Relaxed structures from a DFT study of a neutral Sb atom on Si's site in clean Si(001)-2×1, with its top layer of Ge

They can include metastable forms and reference structures, such as a clean host or a free molecule. Learned potentials proposed many of the starting structures, and made any amorphous part.

A slab (Ge16H32SbSi207, net moment 1 μB), relaxed in r2SCAN+rVV10 with the first 64 atoms held:
256
Lattice="15.3748 0 0 0 15.3748 0 0 0 32.5" pbc="T T F"
H 1.133 1.922 6
H 2.711 1.922 6
H 4.977 1.922 6
H 6.554 1.922 6
H 8.82 1.922 6
H 10.398 1.922 6
H 12.664 1.922 6
H 14.242 1.922 6
H 1.133 5.766 6
H 2.711 5.766 6
H 4.977 5.766 6
H 6.554 5.766 6
H 8.82 5.766 6
H 10.398 5.766 6
H 12.664 5.766 6
H 14.242 5.766 6
H 1.133 9.609 6
H 2.711 9.609 6
H 4.977 9.609 6
H 6.554 9.609 6
H 8.82 9.609 6
H 10.398 9.609 6
H 12.664 9.609 6
H 14.242 9.609 6
H 1.133 13.453 6
H 2.711 13.453 6
H 4.977 13.453 6
H 6.554 13.453 6
H 8.82 13.453 6
H 10.398 13.453 6
H 12.664 13.453 6
H 14.242 13.453 6
Si 0 1.922 6.968
Si 3.844 1.922 6.968
Si 7.687 1.922 6.968
Si 11.531 1.922 6.968
Si 0 5.766 6.968
Si 3.844 5.766 6.968
Si 7.687 5.766 6.968
Si 11.531 5.766 6.968
Si 0 9.609 6.968
Si 3.844 9.609 6.968
Si 7.687 9.609 6.968
Si 11.531 9.609 6.968
Si 0 13.453 6.968
Si 3.844 13.453 6.968
Si 7.687 13.453 6.968
Si 11.531 13.453 6.968
Si 0 0 8.327
Si 3.844 0 8.327
Si 7.687 0 8.327
Si 11.531 0 8.327
Si 0 3.844 8.327
Si 3.844 3.844 8.327
Si 7.687 3.844 8.327
Si 11.531 3.844 8.327
Si 0 7.687 8.327
Si 3.844 7.687 8.327
Si 7.687 7.687 8.327
Si 11.531 7.687 8.327
Si 0 11.531 8.327
Si 3.844 11.531 8.327
Si 7.687 11.531 8.327
Si 11.531 11.531 8.327
Si 1.922 0 9.682
Si 5.765 0 9.687
Si 9.609 0 9.682
Si 13.453 0.001 9.686
Si 1.922 3.844 9.682
Si 5.766 3.844 9.687
Si 9.609 3.844 9.682
Si 13.453 3.844 9.687
Si 1.922 7.687 9.682
Si 5.765 7.687 9.687
Si 9.609 7.687 9.682
Si 13.453 7.687 9.687
Si 1.922 11.531 9.682
Si 5.766 11.531 9.687
Si 9.609 11.531 9.682
Si 13.453 11.53 9.686
Si 1.922 1.922 11.038
Si 5.766 1.922 11.048
Si 9.61 1.922 11.038
Si 13.453 1.922 11.048
Si 1.922 5.766 11.038
Si 5.766 5.766 11.048
Si 9.61 5.766 11.038
Si 13.453 5.766 11.048
Si 1.922 9.609 11.038
Si 5.766 9.609 11.048
Si 9.61 9.609 11.038
Si 13.453 9.609 11.048
Si 1.922 13.453 11.038
Si 5.766 13.453 11.047
Si 9.609 13.453 11.038
Si 13.453 13.453 11.045
Si 0.006 1.922 12.402
Si 3.838 1.922 12.401
Si 7.693 1.921 12.401
Si 11.525 1.922 12.402
Si 0.006 5.765 12.402
Si 3.838 5.766 12.401
Si 7.693 5.765 12.401
Si 11.526 5.766 12.402
Si 0.006 9.609 12.402
Si 3.838 9.61 12.401
Si 7.693 9.609 12.401
Si 11.525 9.609 12.402
Si 0.004 13.453 12.399
Si 3.838 13.453 12.401
Si 7.693 13.453 12.401
Si 11.527 13.453 12.399
Si 0.009 -0.001 13.759
Si 3.837 0 13.76
Si 7.699 -0.001 13.76
Si 11.526 -0.001 13.759
Si 0.006 3.844 13.762
Si 3.831 3.844 13.76
Si 7.694 3.843 13.76
Si 11.52 3.845 13.762
Si 0.011 7.686 13.762
Si 3.837 7.688 13.76
Si 7.7 7.687 13.76
Si 11.526 7.687 13.761
Si 0.005 11.533 13.759
Si 3.832 11.532 13.76
Si 7.694 11.531 13.76
Si 11.522 11.533 13.759
Si 13.455 0 15.102
Si 1.918 3.843 15.139
Si 5.762 3.842 15.099
Si 9.606 3.843 15.139
Si 13.45 3.844 15.103
Si 1.925 7.688 15.139
Si 5.769 7.689 15.099
Si 9.613 7.688 15.139
Si 13.456 7.687 15.103
Si 1.917 11.535 15.135
Si 5.763 11.533 15.101
Si 9.608 11.535 15.135
Si 13.451 11.531 15.102
Si 1.924 15.371 15.135
Si 5.769 15.373 15.101
Si 9.614 15.371 15.135
Si 5.766 5.766 16.448
Si 1.914 1.917 16.5
Si 5.764 1.921 16.451
Si 9.615 1.917 16.501
Si 13.45 1.922 16.454
Si 1.919 5.766 16.508
Si 9.612 5.765 16.508
Si 13.453 5.766 16.455
Si 1.916 9.614 16.5
Si 5.767 9.61 16.451
Si 9.618 9.614 16.5
Si 13.456 9.609 16.454
Si 1.923 13.453 16.507
Si 5.766 13.453 16.456
Si 9.608 13.453 16.507
Si 13.453 13.453 16.454
Si 3.863 1.909 17.829
Si 7.665 1.906 17.828
Si 11.557 1.922 17.843
Si 15.344 1.917 17.839
Si 3.875 5.764 17.835
Si 7.656 5.767 17.835
Si 11.56 5.763 17.843
Si 15.346 5.768 17.843
Si 3.866 9.625 17.828
Si 7.668 9.622 17.829
Si 11.562 9.613 17.839
Si 15.349 9.609 17.842
Si 3.872 13.453 17.842
Si 7.659 13.453 17.843
Si 11.558 13.451 17.838
Si 15.348 13.454 17.838
Si 3.867 -0.001 19.204
Si 3.87 3.833 19.184
Si 7.686 3.832 19.176
Si 11.588 3.843 19.206
Si 15.34 3.842 19.193
Si 3.845 7.699 19.176
Si 7.661 7.698 19.184
Si 11.566 7.689 19.194
Si 15.318 7.688 19.206
Si 3.904 11.533 19.208
Si 7.665 11.532 19.204
Si 11.592 11.533 19.201
Si 15.35 11.533 19.196
Si 7.627 15.372 19.208
Si 11.556 15.372 19.196
Si 15.314 15.372 19.202
Si 1.9 0 20.476
Si 1.922 3.838 20.479
Si 9.628 3.838 20.487
Si 1.904 7.695 20.487
Si 9.609 7.693 20.48
Si 1.939 11.535 20.473
Si 9.631 11.531 20.476
Si 9.592 15.371 20.474
Si 5.786 3.7 20.564
Si 13.474 3.841 20.648
Si 13.432 7.69 20.648
Si 5.745 7.831 20.563
Si 13.479 11.537 20.641
Si 13.427 15.368 20.641
Si 5.792 11.545 20.653
Si 5.739 15.361 20.653
Si 1.909 1.921 21.817
Si 9.611 1.914 21.818
Si 1.882 5.762 21.81
Si 9.65 5.77 21.811
Si 1.92 9.618 21.818
Si 9.622 9.611 21.817
Si 1.922 13.454 21.814
Si 9.61 13.452 21.814
Si 13.451 1.912 22.028
Si 13.453 5.766 22.036
Si 13.455 9.619 22.029
Si 13.453 13.453 22.039
Si 5.758 1.885 22.073
Sb 5.765 5.766 22.118
Si 5.773 9.646 22.073
Si 5.765 13.453 22.05
Si 0.063 1.779 23.301
Si 7.777 1.789 23.319
Si 3.741 2.048 23.316
Si 11.463 2.035 23.301
Si 11.476 5.64 23.314
Si 0.056 5.89 23.313
Si 0.069 9.496 23.301
Si 7.79 9.483 23.316
Si 3.754 9.742 23.319
Si 11.468 9.751 23.302
Si 3.765 13.32 23.309
Si 11.456 13.324 23.306
Si 0.075 13.58 23.305
Si 7.766 13.584 23.309
Si 3.565 5.619 23.458
Si 7.966 5.912 23.458
Ge 0.874 3.827 24.149
Ge 10.655 7.703 24.147
Ge 0.931 11.537 24.125
Ge 8.631 11.542 24.12
Ge 2.9 15.363 24.119
Ge 10.6 15.368 24.123
Ge 8.69 3.791 24.193
Ge 2.841 7.74 24.191
Ge 11.072 3.826 24.919
Ge 0.459 7.704 24.918
Ge 3.307 11.538 24.924
Ge 11.005 11.535 24.914
Ge 0.527 15.37 24.913
Ge 8.225 15.367 24.922
Ge 3.237 3.772 25.002
Ge 8.291 7.759 25.002

A slab (Ge16H32SbSi207, net moment 1 μB), relaxed in r2SCAN+rVV10 with the first 64 atoms held:
256
Lattice="15.3748 0 0 0 15.3748 0 0 0 32.5" pbc="T T F"
H 1.133 1.922 6
H 2.711 1.922 6
H 4.977 1.922 6
H 6.554 1.922 6
H 8.82 1.922 6
H 10.398 1.922 6
H 12.664 1.922 6
H 14.242 1.922 6
H 1.133 5.766 6
H 2.711 5.766 6
H 4.977 5.766 6
H 6.554 5.766 6
H 8.82 5.766 6
H 10.398 5.766 6
H 12.664 5.766 6
H 14.242 5.766 6
H 1.133 9.609 6
H 2.711 9.609 6
H 4.977 9.609 6
H 6.554 9.609 6
H 8.82 9.609 6
H 10.398 9.609 6
H 12.664 9.609 6
H 14.242 9.609 6
H 1.133 13.453 6
H 2.711 13.453 6
H 4.977 13.453 6
H 6.554 13.453 6
H 8.82 13.453 6
H 10.398 13.453 6
H 12.664 13.453 6
H 14.242 13.453 6
Si 0 1.922 6.968
Si 3.844 1.922 6.968
Si 7.687 1.922 6.968
Si 11.531 1.922 6.968
Si 0 5.766 6.968
Si 3.844 5.766 6.968
Si 7.687 5.766 6.968
Si 11.531 5.766 6.968
Si 0 9.609 6.968
Si 3.844 9.609 6.968
Si 7.687 9.609 6.968
Si 11.531 9.609 6.968
Si 0 13.453 6.968
Si 3.844 13.453 6.968
Si 7.687 13.453 6.968
Si 11.531 13.453 6.968
Si 0 0 8.327
Si 3.844 0 8.327
Si 7.687 0 8.327
Si 11.531 0 8.327
Si 0 3.844 8.327
Si 3.844 3.844 8.327
Si 7.687 3.844 8.327
Si 11.531 3.844 8.327
Si 0 7.687 8.327
Si 3.844 7.687 8.327
Si 7.687 7.687 8.327
Si 11.531 7.687 8.327
Si 0 11.531 8.327
Si 3.844 11.531 8.327
Si 7.687 11.531 8.327
Si 11.531 11.531 8.327
Si 1.922 0.001 9.681
Si 5.765 0 9.687
Si 9.609 0 9.681
Si 13.453 0 9.687
Si 1.922 3.844 9.681
Si 5.765 3.844 9.687
Si 9.609 3.844 9.682
Si 13.453 3.844 9.687
Si 1.922 7.687 9.681
Si 5.766 7.687 9.687
Si 9.609 7.687 9.682
Si 13.453 7.687 9.687
Si 1.922 11.53 9.681
Si 5.765 11.531 9.687
Si 9.609 11.531 9.681
Si 13.453 11.531 9.687
Si 1.922 1.923 11.038
Si 5.765 1.922 11.048
Si 9.609 1.922 11.038
Si 13.454 1.922 11.048
Si 1.922 5.766 11.037
Si 5.765 5.766 11.048
Si 9.609 5.766 11.038
Si 13.454 5.766 11.048
Si 1.922 9.608 11.038
Si 5.765 9.609 11.048
Si 9.609 9.609 11.038
Si 13.454 9.609 11.048
Si 1.922 13.453 11.033
Si 5.765 13.453 11.048
Si 9.609 13.453 11.037
Si 13.454 13.453 11.048
Si 0.007 1.922 12.402
Si 3.837 1.923 12.402
Si 7.693 1.921 12.402
Si 11.525 1.922 12.402
Si 0.007 5.765 12.402
Si 3.837 5.766 12.402
Si 7.693 5.766 12.402
Si 11.525 5.766 12.402
Si 0.007 9.609 12.402
Si 3.837 9.609 12.402
Si 7.693 9.609 12.402
Si 11.525 9.61 12.402
Si 0.01 13.453 12.399
Si 3.834 13.453 12.399
Si 7.694 13.453 12.401
Si 11.525 13.453 12.4
Si 3.828 -0.001 13.759
Si 7.693 -0.001 13.76
Si 11.52 0 13.76
Si 0.014 3.844 13.762
Si 3.835 3.845 13.762
Si 7.699 3.843 13.76
Si 11.526 3.844 13.761
Si 0.009 7.686 13.762
Si 3.83 7.687 13.762
Si 7.693 7.687 13.761
Si 11.52 7.688 13.76
Si 0.016 11.532 13.759
Si 3.832 11.533 13.758
Si 7.699 11.531 13.76
Si 11.525 11.532 13.76
Si 0.012 15.373 13.758
Si 1.919 0.001 15.144
Si 1.925 3.844 15.144
Si 5.768 3.843 15.099
Si 9.613 3.841 15.138
Si 13.457 3.844 15.101
Si 1.919 7.687 15.144
Si 5.761 7.687 15.102
Si 9.606 7.69 15.138
Si 13.45 7.688 15.099
Si 1.925 11.53 15.144
Si 5.764 11.536 15.093
Si 9.613 11.533 15.139
Si 13.46 11.537 15.095
Si 5.758 15.369 15.095
Si 9.606 15.373 15.139
Si 13.454 15.37 15.094
Si 5.756 1.916 16.442
Si 13.464 1.915 16.442
Si 5.755 9.617 16.442
Si 13.462 9.615 16.442
Si 1.923 1.924 16.514
Si 9.61 1.92 16.506
Si 1.922 5.766 16.514
Si 5.763 5.764 16.453
Si 9.609 5.765 16.503
Si 13.456 5.767 16.453
Si 1.921 9.607 16.514
Si 9.609 9.611 16.506
Si 1.922 13.453 16.511
Si 5.763 13.452 16.452
Si 9.609 13.453 16.51
Si 13.456 13.454 16.451
Si 3.875 1.92 17.844
Si 7.648 1.907 17.824
Si 11.572 1.903 17.824
Si 15.345 1.922 17.844
Si 3.874 5.765 17.846
Si 7.661 5.762 17.836
Si 11.558 5.769 17.836
Si 15.345 5.766 17.846
Si 3.873 9.609 17.844
Si 7.647 9.628 17.824
Si 11.571 9.624 17.824
Si 15.344 9.611 17.844
Si 7.656 13.45 17.838
Si 3.872 13.453 17.842
Si 11.563 13.456 17.838
Si 15.346 13.453 17.842
Si 3.908 -0.001 19.204
Si 15.349 0 19.201
Si 3.876 3.844 19.205
Si 7.597 3.828 19.182
Si 11.594 3.83 19.17
Si 15.31 3.845 19.207
Si 3.908 7.686 19.207
Si 7.624 7.701 19.17
Si 11.622 7.703 19.181
Si 15.343 7.688 19.205
Si 3.87 11.531 19.202
Si 7.625 11.534 19.207
Si 11.562 11.536 19.198
Si 15.311 11.532 19.204
Si 7.657 15.369 19.198
Si 11.594 15.371 19.207
Si 9.598 3.672 20.365
Si 9.62 7.86 20.365
Si 1.944 0 20.469
Si 1.904 3.841 20.469
Si 1.94 7.692 20.468
Si 1.9 11.533 20.47
Si 9.595 11.552 20.47
Si 9.624 15.353 20.469
Si 13.429 11.534 20.65
Si 5.743 3.838 20.669
Si 13.43 3.841 20.665
Si 5.788 7.69 20.665
Si 13.476 7.693 20.669
Si 5.74 11.533 20.652
Si 5.79 15.372 20.65
Si 13.479 15.373 20.652
Si 1.926 1.921 21.81
Si 9.621 1.868 21.833
Si 1.922 5.767 21.799
Sb 9.61 5.766 21.817
Si 1.918 9.612 21.81
Si 9.599 9.663 21.833
Si 1.922 13.454 21.81
Si 9.61 13.453 21.821
Si 13.459 1.917 22.048
Si 5.76 9.614 22.048
Si 5.765 13.453 22.044
Si 13.454 13.453 22.044
Si 5.77 1.911 22.05
Si 5.748 5.767 22.063
Si 13.471 5.764 22.063
Si 13.449 9.619 22.05
Si 3.768 1.79 23.311
Si 11.462 1.797 23.31
Si 0.085 2.049 23.308
Si 7.771 2.03 23.312
Si 0.099 5.632 23.308
Si 3.746 5.897 23.308
Si 3.76 9.481 23.309
Si 11.448 9.5 23.312
Si 0.076 9.74 23.311
Si 7.757 9.734 23.31
Si 0.079 13.322 23.308
Si 7.762 13.318 23.309
Si 3.766 13.582 23.307
Si 11.457 13.587 23.309
Si 7.642 5.647 23.496
Si 11.578 5.884 23.496
Ge 2.91 3.838 24.125
Ge 0.934 7.69 24.127
Ge 2.908 11.533 24.122
Ge 10.589 11.549 24.119
Ge 0.936 15.371 24.124
Ge 8.629 15.355 24.121
Ge 10.639 3.822 24.207
Ge 8.581 7.709 24.208
Ge 11.001 0 24.914
Ge 0.533 3.839 24.92
Ge 3.312 7.69 24.921
Ge 0.53 11.532 24.917
Ge 8.219 11.529 24.913
Ge 3.315 15.372 24.918
Ge 8.245 3.78 24.965
Ge 10.975 7.751 24.965

A slab (Ge16H32SbSi207, net moment 1 μB), relaxed in r2SCAN+rVV10 with the first 64 atoms held:
256
Lattice="15.3748 0 0 0 15.3748 0 0 0 32.5" pbc="T T F"
H 1.133 1.922 6
H 2.711 1.922 6
H 4.977 1.922 6
H 6.554 1.922 6
H 8.82 1.922 6
H 10.398 1.922 6
H 12.664 1.922 6
H 14.242 1.922 6
H 1.133 5.766 6
H 2.711 5.766 6
H 4.977 5.766 6
H 6.554 5.766 6
H 8.82 5.766 6
H 10.398 5.766 6
H 12.664 5.766 6
H 14.242 5.766 6
H 1.133 9.609 6
H 2.711 9.609 6
H 4.977 9.609 6
H 6.554 9.609 6
H 8.82 9.609 6
H 10.398 9.609 6
H 12.664 9.609 6
H 14.242 9.609 6
H 1.133 13.453 6
H 2.711 13.453 6
H 4.977 13.453 6
H 6.554 13.453 6
H 8.82 13.453 6
H 10.398 13.453 6
H 12.664 13.453 6
H 14.242 13.453 6
Si 0 1.922 6.968
Si 3.844 1.922 6.968
Si 7.687 1.922 6.968
Si 11.531 1.922 6.968
Si 0 5.766 6.968
Si 3.844 5.766 6.968
Si 7.687 5.766 6.968
Si 11.531 5.766 6.968
Si 0 9.609 6.968
Si 3.844 9.609 6.968
Si 7.687 9.609 6.968
Si 11.531 9.609 6.968
Si 0 13.453 6.968
Si 3.844 13.453 6.968
Si 7.687 13.453 6.968
Si 11.531 13.453 6.968
Si 0 0 8.327
Si 3.844 0 8.327
Si 7.687 0 8.327
Si 11.531 0 8.327
Si 0 3.844 8.327
Si 3.844 3.844 8.327
Si 7.687 3.844 8.327
Si 11.531 3.844 8.327
Si 0 7.687 8.327
Si 3.844 7.687 8.327
Si 7.687 7.687 8.327
Si 11.531 7.687 8.327
Si 0 11.531 8.327
Si 3.844 11.531 8.327
Si 7.687 11.531 8.327
Si 11.531 11.531 8.327
Si 1.922 0.001 9.681
Si 5.765 0 9.687
Si 9.609 0 9.681
Si 13.453 0 9.687
Si 1.922 3.844 9.681
Si 5.766 3.844 9.687
Si 9.609 3.844 9.682
Si 13.453 3.844 9.687
Si 1.922 7.687 9.681
Si 5.765 7.687 9.687
Si 9.609 7.687 9.682
Si 13.453 7.687 9.687
Si 1.922 11.53 9.681
Si 5.766 11.531 9.687
Si 9.609 11.531 9.681
Si 13.453 11.531 9.687
Si 1.922 1.923 11.038
Si 5.765 1.922 11.048
Si 9.609 1.922 11.038
Si 13.454 1.922 11.049
Si 1.922 5.766 11.037
Si 5.765 5.766 11.048
Si 9.609 5.766 11.038
Si 13.453 5.766 11.048
Si 1.922 9.608 11.038
Si 5.765 9.609 11.048
Si 9.609 9.609 11.038
Si 13.454 9.609 11.048
Si 1.922 13.453 11.033
Si 5.765 13.453 11.048
Si 9.609 13.453 11.037
Si 13.454 13.453 11.048
Si 0.007 1.922 12.402
Si 3.837 1.923 12.402
Si 7.693 1.921 12.402
Si 11.525 1.921 12.402
Si 0.007 5.765 12.402
Si 3.837 5.766 12.402
Si 7.693 5.765 12.402
Si 11.525 5.766 12.402
Si 0.007 9.608 12.402
Si 3.837 9.609 12.402
Si 7.693 9.61 12.402
Si 11.525 9.61 12.402
Si 0.009 13.453 12.399
Si 3.834 13.453 12.399
Si 7.694 13.453 12.4
Si 11.525 13.453 12.4
Si 3.832 -0.001 13.758
Si 7.699 -0.001 13.76
Si 11.525 -0.001 13.76
Si 0.009 3.844 13.762
Si 3.83 3.845 13.762
Si 7.693 3.843 13.761
Si 11.519 3.844 13.76
Si 0.014 7.686 13.762
Si 3.835 7.687 13.762
Si 7.699 7.687 13.76
Si 11.526 7.688 13.761
Si 0.011 11.532 13.758
Si 3.828 11.533 13.759
Si 7.693 11.532 13.76
Si 11.519 11.532 13.76
Si 0.016 15.373 13.759
Si 1.925 0.001 15.144
Si 1.919 3.844 15.144
Si 5.761 3.844 15.101
Si 9.605 3.841 15.138
Si 13.45 3.843 15.099
Si 1.925 7.687 15.144
Si 5.768 7.688 15.099
Si 9.613 7.69 15.138
Si 13.457 7.687 15.101
Si 1.919 11.53 15.144
Si 5.758 11.537 15.095
Si 9.606 11.533 15.139
Si 13.454 11.536 15.093
Si 5.764 15.37 15.093
Si 9.613 15.373 15.139
Si 13.46 15.369 15.095
Si 5.755 1.915 16.442
Si 13.462 1.916 16.442
Si 5.757 9.615 16.442
Si 13.464 9.616 16.442
Si 1.921 1.924 16.514
Si 9.609 1.92 16.507
Si 1.922 5.766 16.514
Si 5.763 5.767 16.453
Si 9.609 5.766 16.503
Si 13.456 5.764 16.453
Si 1.923 9.607 16.514
Si 9.61 9.611 16.507
Si 1.922 13.453 16.51
Si 5.763 13.455 16.452
Si 9.609 13.453 16.509
Si 13.456 13.451 16.452
Si 3.873 1.923 17.845
Si 7.646 1.903 17.824
Si 11.571 1.907 17.825
Si 15.343 1.92 17.844
Si 3.874 5.766 17.846
Si 7.661 5.769 17.836
Si 11.557 5.762 17.836
Si 15.345 5.765 17.846
Si 3.875 9.611 17.844
Si 7.648 9.624 17.824
Si 11.573 9.628 17.824
Si 15.345 9.608 17.845
Si 11.562 13.45 17.838
Si 3.872 13.454 17.842
Si 7.656 13.456 17.838
Si 15.346 13.453 17.842
Si 3.87 0 19.202
Si 3.908 3.846 19.207
Si 7.624 3.83 19.17
Si 11.622 3.828 19.181
Si 15.342 3.843 19.205
Si 3.876 7.688 19.205
Si 7.596 7.703 19.181
Si 11.594 7.701 19.17
Si 15.31 7.686 19.207
Si 3.908 11.533 19.203
Si 7.657 11.536 19.198
Si 11.594 11.534 19.207
Si 15.349 11.531 19.202
Si 7.625 15.371 19.207
Si 11.562 15.37 19.198
Si 15.31 15.373 19.204
Si 9.621 3.672 20.365
Si 9.598 7.859 20.364
Si 1.9 0 20.47
Si 1.939 3.841 20.468
Si 1.904 7.692 20.468
Si 1.944 11.532 20.47
Si 9.624 11.551 20.47
Si 9.595 15.354 20.47
Si 5.788 3.841 20.665
Si 13.476 3.839 20.669
Si 5.743 7.692 20.669
Si 13.43 7.69 20.665
Si 5.79 11.534 20.65
Si 13.479 11.533 20.652
Si 5.74 15.372 20.652
Si 13.428 15.372 20.65
Si 1.918 1.922 21.811
Si 9.598 1.869 21.835
Si 1.922 5.766 21.798
Sb 9.609 5.766 21.817
Si 1.926 9.611 21.811
Si 9.62 9.661 21.835
Si 1.922 13.454 21.809
Si 9.609 13.452 21.82
Si 5.759 1.916 22.048
Si 13.459 9.615 22.049
Si 5.765 13.452 22.045
Si 13.453 13.453 22.044
Si 13.449 1.912 22.051
Si 5.749 5.764 22.063
Si 13.47 5.767 22.063
Si 5.77 9.619 22.05
Si 0.075 1.788 23.312
Si 7.756 1.797 23.311
Si 11.449 2.034 23.313
Si 3.76 2.051 23.309
Si 3.745 5.634 23.308
Si 0.099 5.896 23.307
Si 0.084 9.478 23.31
Si 7.77 9.497 23.313
Si 3.768 9.742 23.312
Si 11.462 9.734 23.311
Si 3.765 13.325 23.308
Si 11.456 13.32 23.309
Si 0.079 13.58 23.307
Si 7.763 13.586 23.309
Si 11.577 5.648 23.496
Si 7.642 5.882 23.496
Ge 2.908 -0.001 24.123
Ge 0.934 3.837 24.126
Ge 2.91 7.693 24.126
Ge 0.937 11.531 24.123
Ge 8.628 11.547 24.12
Ge 10.59 15.359 24.118
Ge 8.579 3.821 24.212
Ge 10.637 7.71 24.209
Ge 8.22 -0.001 24.912
Ge 3.312 3.842 24.92
Ge 0.532 7.687 24.921
Ge 3.315 11.535 24.918
Ge 10.998 11.532 24.912
Ge 0.529 15.369 24.918
Ge 10.976 3.782 24.969
Ge 8.242 7.748 24.968
